Relaxed structures: CuNbN2

In CuNbN2, every Cu atom was replaced by Li, Ag or Au. Each began in the structure of CuNbN2, and the atoms and the lattice relaxed within its symmetry.

CuNbN2 (R-3m), unstable to distortion according to a learned potential, relaxed in HSE06 (our DFT code):
{"group": "R-3m", "cell": {"a": 3.134, "c": 17.381}, "sites": [["Cu", "3a", 0, 0, 0], ["N", "6c", 0, 0, 0.1067], ["Nb", "3b", 0, 0, 0.5]]}

CuNbN2 (R-3m), unstable to distortion according to a learned potential, relaxed in PBEsol (our DFT code):
{"group": "R-3m", "cell": {"a": 3.121, "c": 17.302}, "sites": [["Cu", "3a", 0, 0, 0], ["N", "6c", 0, 0, 0.1053], ["Nb", "3b", 0, 0, 0.5]]}

CuNbN2 (R-3m), unstable to distortion according to a learned potential, relaxed in r2SCAN (our DFT code):
{"group": "R-3m", "cell": {"a": 3.145, "c": 17.35}, "sites": [["Cu", "3a", 0, 0, 0], ["N", "6c", 0, 0, 0.1058], ["Nb", "3b", 0, 0, 0.5]]}

CuNbN2 (R-3m), unstable to distortion according to a learned potential, relaxed in LDA (VASP):
{"group": "R-3m", "cell": {"a": 3.103, "c": 17.178}, "sites": [["Cu", "3a", 0, 0, 0], ["N", "6c", 0, 0, 0.1052], ["Nb", "3b", 0, 0, 0.5]]}

CuNbN2 (R-3m), unstable to distortion according to a learned potential, relaxed in TM (VASP):
{"group": "R-3m", "cell": {"a": 3.121, "c": 17.498}, "sites": [["Cu", "3a", 0, 0, 0], ["N", "6c", 0, 0, 0.1054], ["Nb", "3b", 0, 0, 0.5]]}

LiNbN2 (R-3m), unstable to distortion according to a learned potential, relaxed in HSE06 (our DFT code):
{"group": "R-3m", "cell": {"a": 3.125, "c": 17.436}, "sites": [["Li", "3a", 0, 0, 0], ["N", "6c", 0, 0, 0.1064], ["Nb", "3b", 0, 0, 0.5]]}

LiNbN2 (R-3m), unstable to distortion according to a learned potential, relaxed in PBEsol (our DFT code):
{"group": "R-3m", "cell": {"a": 3.121, "c": 17.495}, "sites": [["Li", "3a", 0, 0, 0], ["N", "6c", 0, 0, 0.1061], ["Nb", "3b", 0, 0, 0.5]]}

LiNbN2 (R-3m), unstable to distortion according to a learned potential, relaxed in r2SCAN (our DFT code):
{"group": "R-3m", "cell": {"a": 3.142, "c": 17.514}, "sites": [["Li", "3a", 0, 0, 0], ["N", "6c", 0, 0, 0.1063], ["Nb", "3b", 0, 0, 0.5]]}

LiNbN2 (R-3m), unstable to distortion according to a learned potential, relaxed in LDA (VASP):
{"group": "R-3m", "cell": {"a": 3.105, "c": 17.33}, "sites": [["Li", "3a", 0, 0, 0], ["N", "6c", 0, 0, 0.106], ["Nb", "3b", 0, 0, 0.5]]}

LiNbN2 (R-3m), unstable to distortion according to a learned potential, relaxed in TM (VASP):
{"group": "R-3m", "cell": {"a": 3.128, "c": 17.599}, "sites": [["Li", "3a", 0, 0, 0], ["N", "6c", 0, 0, 0.1058], ["Nb", "3b", 0, 0, 0.5]]}

AgNbN2 (R-3m), unstable to distortion according to a learned potential, relaxed in HSE06 (our DFT code):
{"group": "R-3m", "cell": {"a": 3.136, "c": 18.807}, "sites": [["Ag", "3a", 0, 0, 0], ["N", "6c", 0, 0, 0.1114], ["Nb", "3b", 0, 0, 0.5]]}

AgNbN2 (R-3m), unstable to distortion according to a learned potential, relaxed in PBEsol (our DFT code):
{"group": "R-3m", "cell": {"a": 3.121, "c": 18.689}, "sites": [["Ag", "3a", 0, 0, 0], ["N", "6c", 0, 0, 0.1101], ["Nb", "3b", 0, 0, 0.5]]}

AgNbN2 (R-3m), unstable to distortion according to a learned potential, relaxed in r2SCAN (our DFT code):
{"group": "R-3m", "cell": {"a": 3.143, "c": 18.864}, "sites": [["Ag", "3a", 0, 0, 0], ["N", "6c", 0, 0, 0.1109], ["Nb", "3b", 0, 0, 0.5]]}

AgNbN2 (R-3m), unstable to distortion according to a learned potential, relaxed in LDA (VASP):
{"group": "R-3m", "cell": {"a": 3.1, "c": 18.518}, "sites": [["Ag", "3a", 0, 0, 0], ["N", "6c", 0, 0, 0.1098], ["Nb", "3b", 0, 0, 0.5]]}

AgNbN2 (R-3m), unstable to distortion according to a learned potential, relaxed in TM (VASP):
{"group": "R-3m", "cell": {"a": 3.124, "c": 18.923}, "sites": [["Ag", "3a", 0, 0, 0], ["N", "6c", 0, 0, 0.1102], ["Nb", "3b", 0, 0, 0.5]]}

AuNbN2 (R-3m), unstable to distortion according to a learned potential, relaxed in PBEsol (our DFT code):
{"group": "R-3m", "cell": {"a": 3.124, "c": 18.558}, "sites": [["Au", "3a", 0, 0, 0], ["N", "6c", 0, 0, 0.1094], ["Nb", "3b", 0, 0, 0.5]]}

AuNbN2 (R-3m), unstable to distortion according to a learned potential, relaxed in r2SCAN (our DFT code):
{"group": "R-3m", "cell": {"a": 3.153, "c": 18.632}, "sites": [["Au", "3a", 0, 0, 0], ["N", "6c", 0, 0, 0.1101], ["Nb", "3b", 0, 0, 0.5]]}

AuNbN2 (R-3m), unstable to distortion according to a learned potential, relaxed in LDA (VASP):
{"group": "R-3m", "cell": {"a": 3.103, "c": 18.465}, "sites": [["Au", "3a", 0, 0, 0], ["N", "6c", 0, 0, 0.1092], ["Nb", "3b", 0, 0, 0.5]]}

AuNbN2 (R-3m), unstable to distortion according to a learned potential, relaxed in TM (VASP):
{"group": "R-3m", "cell": {"a": 3.128, "c": 18.742}, "sites": [["Au", "3a", 0, 0, 0], ["N", "6c", 0, 0, 0.1094], ["Nb", "3b", 0, 0, 0.5]]}
